Relaxed structures: Mg3Ti on amorphous SiO2

The learned potential PET-MAD made the oxide and the electrode by melting and quenching. DFT then relaxed the atoms toward forces of 0.1 eV/Å.

A periodic stack of oxide and electrode (Mg41O68Si34Ti14), relaxed in r2SCAN:
157
Lattice="10.5 0 0 0 10.5 0 0 0 26.9129" pbc="T T T"
O 2.293 7.327 0.02
O 6.945 7.494 0.243
O 5.331 5.341 0.475
Si 3.348 8.438 0.543
Si 5.123 3.799 0.922
O 7.16 10.047 1.018
O 6.606 3.161 1.058
O 9.278 3.848 1.063
Si 0.172 4.689 1.16
Si 5.86 6.715 1.153
O 4.584 7.702 1.291
O 1.468 3.797 1.53
O 2.69 9.445 1.607
Si 8.027 3.167 1.851
O 2.568 1.55 2.148
O 8.434 1.627 2.114
O 4.134 3.732 2.216
O 10.442 5.816 2.298
Si 7.796 0.162 2.37
Si 2.625 3.135 2.436
O 6.611 6.327 2.541
Si 2.398 0.052 2.728
O 8.931 9.621 2.845
O 7.71 3.973 3.227
O 0.904 10.309 3.259
O 6.686 0.333 3.54
Si 7.292 5.455 3.736
Si 10.247 6.316 3.822
Si 10.196 9.423 3.829
O 0.105 7.879 3.895
O 2.311 3.476 3.983
O 3.425 10.429 3.967
O 8.683 6.122 4.261
O 4.638 7.561 4.565
O 0.844 5.567 4.756
O 6.133 5.337 4.889
O 10.442 1.962 4.963
Si 6.541 0.385 5.157
Si 2.038 4.558 5.153
O 9.793 9.927 5.321
Si 4.819 6.143 5.386
Si 3.667 0.391 5.493
O 5.132 1.133 5.53
O 3.456 5.294 5.487
O 6.386 9.335 5.679
Si 9.478 0.929 5.837
O 7.867 1.112 5.792
Si 5.033 8.472 5.891
O 2.41 1.22 6.061
Si 1.053 2.103 6.199
O 3.851 9.491 6.336
O 1.508 3.644 6.402
O 5.16 7.052 6.788
O 10.409 1.329 7.2
Mg 5.63 6.942 8.869
Mg 8.889 7.337 8.971
Mg 7.873 4.468 9.065
Mg 0.463 4.843 9.177
Mg 9.944 1.9 9.255
Mg 4.118 9.946 9.332
Mg 6.829 1.663 9.502
Mg 1.483 7.626 10.06
Mg 2.349 2.727 10.338
Mg 4.982 4.338 10.495
Mg 6.825 9.21 10.528
Mg 9.828 9.615 10.887
Mg 2.015 10.484 11.443
Mg 4.851 1.25 11.735
Mg 9.785 6.205 11.718
Mg 3.886 7.85 11.715
Mg 7.531 3.782 12.14
Mg 6.662 6.61 12.051
Mg 7.859 0.852 12.37
Mg 10.39 3.152 12.35
Mg 2.08 5.336 12.819
Ti 8.479 8.506 13.144
Ti 1.105 8.105 13.177
Ti 5.837 9.379 13.336
Mg 2.703 2.425 13.445
Mg 5.076 4.632 13.472
Mg 0.144 0.285 13.833
Ti 3.446 9.987 13.867
Ti 8.97 5.576 14.342
Mg 5.496 1.724 14.6
Ti 3.693 7.247 14.6
Mg 8.425 2.544 14.786
Ti 7.696 10.172 15.129
Mg 0.603 3.457 15.325
Mg 6.747 7.21 15.251
Ti 9.642 8 15.387
Ti 1.106 6.41 15.608
Ti 3.367 4.611 15.705
Ti 1.873 9.016 15.735
Mg 6.531 4.365 16.155
Mg 4.932 9.372 16.324
Mg 2.887 1.58 16.373
Mg 10.24 0.325 16.802
Ti 9.066 5.958 17.214
Ti 3.039 6.897 17.304
Mg 6.494 1.335 17.433
Mg 8.993 3.056 17.725
Mg 7.8 8.776 17.668
Ti 0.419 8.03 17.877
Mg 1.328 4.628 17.968
Mg 5.776 6.674 18.134
Mg 4.29 3.994 18.366
Mg 2.769 9.694 18.576
O 9.625 6.735 19.029
Mg 8.839 0.434 19.383
Mg 3.12 6.897 20.13
Si 0.55 9.155 20.136
O 0.885 2.453 20.593
Si 9.912 6.566 20.607
O 1.856 10.368 20.587
O 0.17 5.125 20.838
O 9.781 10.079 21.018
O 0.377 7.773 21.168
Si 1.646 1.247 21.426
Si 0.18 3.65 21.468
O 8.536 6.562 21.503
O 9.179 3.163 21.748
O 2.935 2.031 22.074
O 3.543 7.181 22.294
O 6.624 2.796 22.352
O 6.326 7.769 22.43
Si 9.841 0.002 22.593
O 0.709 0.86 22.723
Si 8.177 2.43 22.757
O 3.479 4.615 22.803
Si 7.555 6.724 22.76
O 8.517 0.877 22.914
O 1.035 3.716 22.862
Si 2.575 3.274 23.074
O 6.781 5.36 23.137
Si 4.873 7.849 23.112
Si 6.62 3.851 23.627
Si 3.374 6.038 23.558
O 4.531 9.328 23.633
O 9.864 9.304 23.631
O 8.355 7.225 24.08
O 8.063 3.263 24.184
O 4.672 6.715 24.307
O 2.875 2.821 24.593
O 5.387 3.617 24.611
O 2.158 6.001 24.602
Si 9.41 8.255 24.749
O 4.757 1.035 25.006
Si 4.829 9.941 25.11
Si 4.331 2.559 25.235
O 0.241 7.549 25.268
O 6.314 9.491 25.519
Si 1.321 6.559 25.889
O 8.77 8.992 26.043
O 3.797 9.34 26.189
O 0.534 5.376 26.655
Si 7.3 9.007 26.696
O 4.277 2.915 26.79

A periodic stack of oxide and electrode (Mg41O68Si34Ti14), relaxed in r2SCAN:
157
Lattice="10.5 0 0 0 10.5 0 0 0 27.6212" pbc="T T T"
O 5.005 1.44 0.143
Si 9.366 7.554 0.956
O 7.972 8.366 1.015
O 2.916 0.248 1.143
Si 6.472 8.895 1.155
O 10.376 8.618 1.598
Si 5.545 1.315 1.652
O 9.613 6.176 1.806
O 6.319 10.407 1.813
O 5.833 7.76 2.092
O 6.167 2.747 2.207
O 0.768 0.343 2.354
O 1.73 6.017 2.44
O 3.91 4.39 2.526
Si 2.362 0.689 2.644
O 4.224 1.608 2.699
Si 10.316 9.665 2.806
Si 0.193 5.634 2.907
Si 4.797 3.152 3.064
O 0.136 4.027 3.116
Si 3.072 5.607 3.261
O 8.846 10.243 3.295
O 1.932 2.128 3.375
O 4.095 6.802 3.602
Si 5.609 7.363 3.616
O 2.905 10.074 3.733
Si 0.591 2.775 4.053
O 0.383 8.94 4.134
O 9.717 1.946 4.325
O 6.629 6.287 4.331
O 10.322 6.276 4.345
O 5.836 8.713 4.494
Si 8.75 0.687 4.632
O 5.034 3.381 4.627
O 2.53 5.153 4.692
O 7.196 1.106 5.001
Si 3.179 10.063 5.332
O 4.316 0.763 5.471
O 1.129 3.158 5.55
Si 0.288 9.337 5.693
Si 6.971 6.129 5.941
Si 10.17 6.393 5.947
O 9.474 10.344 5.881
Si 5.866 0.954 5.981
Si 1.992 4.438 6.025
Si 5.542 8.712 6.106
O 3.908 8.796 6.095
O 1.694 10.104 6.051
Si 4.993 3.724 6.212
O 8.576 6.037 6.24
O 10.497 7.922 6.445
O 6.113 4.856 6.486
O 3.462 4.034 6.725
O 0.839 5.452 6.664
O 6.289 7.414 6.704
O 6.163 10.063 6.776
O 5.683 2.346 6.876
Mg 9.022 0.433 8.493
Mg 6.343 2.391 8.923
Mg 0.499 4.712 9.737
Mg 0.396 8.295 9.763
Mg 7.884 7.866 9.962
Mg 3.857 0.482 10.117
Mg 0.95 1.655 10.056
Mg 3.471 3.689 10.081
Mg 6.425 4.965 10.632
Mg 6.654 10.385 10.624
Ti 8.516 2.221 10.864
Ti 9.472 10.345 11.146
Mg 4.792 7.732 11.224
Ti 5.738 2.422 11.717
Mg 9.089 5.843 11.684
Mg 1.713 6.589 12.095
Mg 2.094 9.554 12.085
Mg 2.856 1.891 12.531
Mg 0.58 3.891 12.706
Mg 10.1 8.411 12.868
Mg 3.799 4.631 12.965
Mg 4.899 10.319 12.986
Ti 7.777 0.878 13.169
Mg 7.263 8.484 13.151
Mg 8.065 3.634 13.341
Mg 6.303 5.831 13.566
Mg 0.076 1.155 13.69
Mg 3.877 7.643 14.085
Mg 5.398 2.495 14.649
Ti 9.276 6.394 14.583
Mg 2.595 0.002 14.988
Ti 1.479 5.617 14.965
Ti 2.354 3.026 15.095
Ti 1.093 7.958 15.28
Ti 9.199 9.484 15.357
Ti 10.217 3.712 15.543
Mg 6.166 10.231 15.723
Ti 8.284 1.649 15.88
Mg 7.428 4.564 16.037
Mg 4.347 5.168 16.153
Mg 6.974 7.459 16.203
Ti 0.375 1.306 16.615
Mg 3.941 8.557 16.929
Ti 9.959 6.223 16.964
Mg 3.243 1.105 17.665
Mg 6.003 2.575 17.745
Mg 1.603 3.776 17.71
Mg 0.872 9.217 17.774
Ti 9.078 3.17 17.938
Mg 2.113 6.559 17.899
Mg 8.587 10.483 18.2
Mg 7.333 5.522 18.859
Mg 5.731 10.174 18.887
Mg 0.608 1.502 19.465
Mg 10.335 5.099 19.686
O 7.48 9.817 19.838
Si 0.322 8.943 20.306
O 6.868 7.425 20.762
O 0.253 0.091 20.969
O 9.411 8.35 21.018
Si 7.845 8.778 21.007
O 1.577 8.434 21.284
O 5.197 5.47 21.546
O 2.645 6.042 21.627
O 4.321 7.994 21.551
Si 5.639 7.031 21.756
Si 2.758 7.639 21.967
O 1 2.177 22.132
O 3.266 3.574 22.206
Si 3.794 5.096 22.288
Si 0.492 0.658 22.451
O 7.455 9.266 22.542
Si 1.926 3.168 23.023
O 6.166 7.181 23.286
O 9.748 0.498 23.532
O 1.088 4.493 23.467
O 1.518 10.372 23.478
O 2.642 7.759 23.594
O 3.978 5.53 23.861
Si 6.951 8.474 23.871
O 2.327 2.411 24.39
Si 0.324 10.342 24.626
Si 3.239 6.726 24.693
O 10.085 6.128 24.827
O 8.145 7.947 24.839
O 5.903 9.334 24.781
Si 0.821 5.082 24.968
O 0.029 8.869 25.191
Si 9.588 7.555 25.443
O 2.062 5.974 25.525
O 4.153 7.574 25.723
O 0.571 0.963 25.782
Si 1.498 2.315 25.78
O 0.678 3.735 25.919
Si 4.874 9.003 25.999
O 3.765 10.183 26.256
O 2.601 2.071 26.927
O 9.613 7.263 27.026
Si 3.531 0.831 27.388
O 5.736 8.888 27.359
